Relaxed crystal structures

YAu2 (P6/mmm), relaxed in r2SCAN:
{"group": "P6/mmm", "cell": {"a": 4.675, "c": 3.432}, "sites": [["Y", "1a", 0, 0, 0], ["Au", "2d", "1/3", "2/3", 0.5]]}

UAu2 (P6/mmm), relaxed in r2SCAN:
{"group": "P6/mmm", "cell": {"a": 4.795, "c": 3.152}, "sites": [["U", "1a", 0, 0, 0], ["Au", "2d", "1/3", "2/3", 0.5]]}

RbAu2 (P6/mmm), relaxed in r2SCAN:
{"group": "P6/mmm", "cell": {"a": 4.667, "c": 4.843}, "sites": [["Rb", "1a", 0, 0, 0], ["Au", "2d", "1/3", "2/3", 0.5]]}

PaAu2 (P6/mmm), relaxed in r2SCAN:
{"group": "P6/mmm", "cell": {"a": 4.797, "c": 3.144}, "sites": [["Pa", "1a", 0, 0, 0], ["Au", "2d", "1/3", "2/3", 0.5]]}

NpAu2 (P6/mmm), relaxed in r2SCAN:
{"group": "P6/mmm", "cell": {"a": 4.755, "c": 3.447}, "sites": [["Np", "1a", 0, 0, 0], ["Au", "2d", "1/3", "2/3", 0.5]]}

ThUAu4 (P6/mmm), relaxed in r2SCAN:
{"group": "P6/mmm", "cell": {"a": 4.772, "c": 6.76}, "sites": [["Th", "1a", 0, 0, 0], ["U", "1b", 0, 0, 0.5], ["Au", "4h", "1/3", "2/3", 0.2566]]}
